Relaxed structures: Pmmn Ag3Sn(100) on Pm-3m NdCd(110)

2 cells of Ag3Sn(100) on 3 of NdCd(110), with [001] along [1-10]; the film is strained by +4.7% and −4.8% in the plane and +0.4% along its normal. The learned potential PET-MAD placed the film on the substrate, for up to three pairs of terminations. DFT then relaxed up to 6 Å on each side of the interface, with the rest of the substrate held and the rest of the film rigid, and the same atoms of each slab alone.

The interface (30 Ag, 15 Cd, 15 Nd and 10 Sn atoms), relaxed in r2SCAN+rVV10:
70
Lattice="0 5.4061 0 -11.4681 0 0 0 0 38.4" pbc="T T F"
Nd -7.648 5.405 7.337
Nd -3.825 5.405 7.337
Nd -0.003 5.405 7.337
Cd -9.556 2.705 7.638
Cd -5.733 2.705 7.638
Cd -1.91 2.705 7.638
Cd -9.552 0.004 10.027
Cd -5.729 0.004 10.027
Cd -1.906 0.004 10.027
Nd -7.652 2.701 10.342
Nd -3.83 2.701 10.342
Nd -0.007 2.701 10.342
Nd -7.645 0 13.053
Nd -3.823 0 13.053
Nd 0 0 13.053
Cd -9.557 2.703 13.053
Cd -5.734 2.703 13.053
Cd -1.911 2.703 13.053
Cd -5.736 0.016 15.645
Cd -9.559 0.021 15.658
Cd -1.925 0.019 15.667
Nd -7.651 2.727 15.76
Nd -3.83 2.728 15.76
Nd -0.005 2.724 15.788
Nd -7.623 0.035 18.379
Nd -3.875 0.028 18.399
Nd -0.007 5.346 18.428
Cd -5.74 2.738 18.472
Cd -2.025 2.73 18.535
Cd -9.463 2.728 18.563
Sn -5.827 0.945 21.022
Ag -8.764 1.192 21.029
Sn -0.115 1.67 21.007
Ag -7.277 3.642 20.95
Ag -4.425 3.697 20.994
Ag -10.067 4.084 21.029
Ag -1.61 4.152 20.993
Ag -2.92 1.286 21.054
Ag -7.263 2.076 23.408
Ag -4.434 2.085 23.427
Ag -5.851 4.652 23.435
Ag -0.111 4.839 23.416
Ag -10.141 2.195 23.456
Ag -1.538 2.219 23.461
Sn -8.686 4.836 23.467
Sn -3.007 4.852 23.456
Sn -5.845 1.118 25.836
Sn -0.111 1.118 25.836
Ag -8.71 1.214 25.837
Ag -2.975 1.214 25.837
Ag -10.146 3.819 25.837
Ag -7.289 3.828 25.837
Ag -4.412 3.819 25.837
Ag -1.555 3.828 25.837
Ag -10.175 2.081 28.246
Ag -7.258 2.083 28.247
Ag -4.441 2.081 28.246
Ag -1.524 2.083 28.247
Sn -8.714 4.804 28.22
Ag -5.848 4.8 28.241
Sn -2.98 4.804 28.22
Ag -0.114 4.8 28.241
Ag -8.713 1.188 30.631
Ag -2.979 1.188 30.631
Ag -10.156 3.806 30.569
Ag -7.27 3.807 30.568
Ag -4.422 3.806 30.569
Ag -1.536 3.807 30.568
Sn -5.847 1.145 30.846
Sn -0.113 1.145 30.846

The strained slab of Pmmn Ag3Sn(100) alone (30 Ag and 10 Sn atoms), relaxed in r2SCAN+rVV10:
40
Lattice="0 5.4061 0 -11.4681 0 0 0 0 23.04" pbc="T T F"
Sn -5.877 1.173 6.571
Sn -0.143 1.173 6.571
Ag -8.744 1.243 6.696
Ag -3.01 1.244 6.696
Ag -10.179 3.865 6.757
Ag -7.31 3.864 6.757
Ag -4.445 3.864 6.757
Ag -1.576 3.866 6.757
Ag -10.199 2.16 9.112
Ag -7.289 2.162 9.113
Ag -4.465 2.161 9.112
Ag -1.555 2.162 9.112
Ag -5.878 4.829 9.12
Ag -0.144 4.828 9.121
Sn -8.745 4.911 9.145
Sn -3.011 4.911 9.145
Sn -5.876 1.169 11.517
Sn -0.141 1.169 11.517
Ag -8.741 1.265 11.518
Ag -3.006 1.265 11.518
Ag -10.177 3.87 11.518
Ag -7.32 3.879 11.518
Ag -4.443 3.87 11.518
Ag -1.586 3.879 11.518
Ag -10.206 2.133 13.927
Ag -7.289 2.135 13.928
Ag -4.472 2.133 13.927
Ag -1.555 2.135 13.928
Sn -8.745 4.856 13.901
Ag -5.879 4.852 13.922
Sn -3.011 4.856 13.901
Ag -0.145 4.852 13.922
Ag -10.187 3.857 16.25
Ag -7.3 3.859 16.249
Ag -4.453 3.857 16.25
Ag -1.566 3.859 16.249
Ag -8.743 1.24 16.312
Ag -3.01 1.24 16.312
Sn -5.878 1.197 16.527
Sn -0.144 1.197 16.527
